Relaxed crystal structures

Ca5VO6 (C2/m), relaxed in r2SCAN:
{"group": "C2/m", "cell": {"a": 5.764, "b": 9.982, "c": 5.755, "beta": 109.48}, "sites": [["Ca", "2a", 0, 0, 0], ["Ca", "4g", 0, 0.3355, 0], ["Ca", "4h", 0, 0.167, 0.5], ["V", "2d", 0, 0.5, 0.5], ["O", "4i", 0.2599, 0, 0.7418], ["O", "8j", 0.242, 0.3395, 0.7442]]}

Ca5MnO6 (C2/m), relaxed in r2SCAN:
{"group": "C2/m", "cell": {"a": 5.796, "b": 10.045, "c": 5.79, "beta": 109.43}, "sites": [["Ca", "2a", 0, 0, 0], ["Ca", "4g", 0, 0.3354, 0], ["Ca", "4h", 0, 0.167, 0.5], ["Mn", "2d", 0, 0.5, 0.5], ["O", "4i", 0.2562, 0, 0.7444], ["O", "8j", 0.2455, 0.337, 0.7471]]}

Mn7(PO4)6 (P-1), relaxed in r2SCAN:
{"group": "P-1", "cell": {"a": 6.32, "b": 8.3, "c": 9.132, "alpha": 100.57, "beta": 108.37, "gamma": 103.04}, "sites": [["Mn", "1a", 0, 0, 0], ["Mn", "2i", 0.0606, 0.7521, 0.5427], ["Mn", "2i", 0.2686, 0.8008, 0.2565], ["Mn", "2i", 0.3659, 0.4463, 0.1072], ["P", "2i", 0.108, 0.6104, 0.8503], ["P", "2i", 0.2374, 0.1617, 0.7735], ["P", "2i", 0.3927, 0.2246, 0.3657], ["O", "2i", 0.0186, 0.2034, 0.6656], ["O", "2i", 0.0998, 0.6083, 0.6812], ["O", "2i", 0.1169, 0.5235, 0.1613], ["O", "2i", 0.1426, 0.7821, 0.96], ["O", "2i", 0.222, 0.977, 0.7137], ["O", "2i", 0.2283, 0.199, 0.9442], ["O", "2i", 0.2418, 0.2583, 0.4625], ["O", "2i", 0.2728, 0.0497, 0.2377], ["O", "2i", 0.3125, 0.5343, 0.9219], ["O", "2i", 0.3666, 0.7708, 0.5128], ["O", "2i", 0.4413, 0.368, 0.2855], ["O", "2i", 0.4618, 0.2808, 0.7746]]}
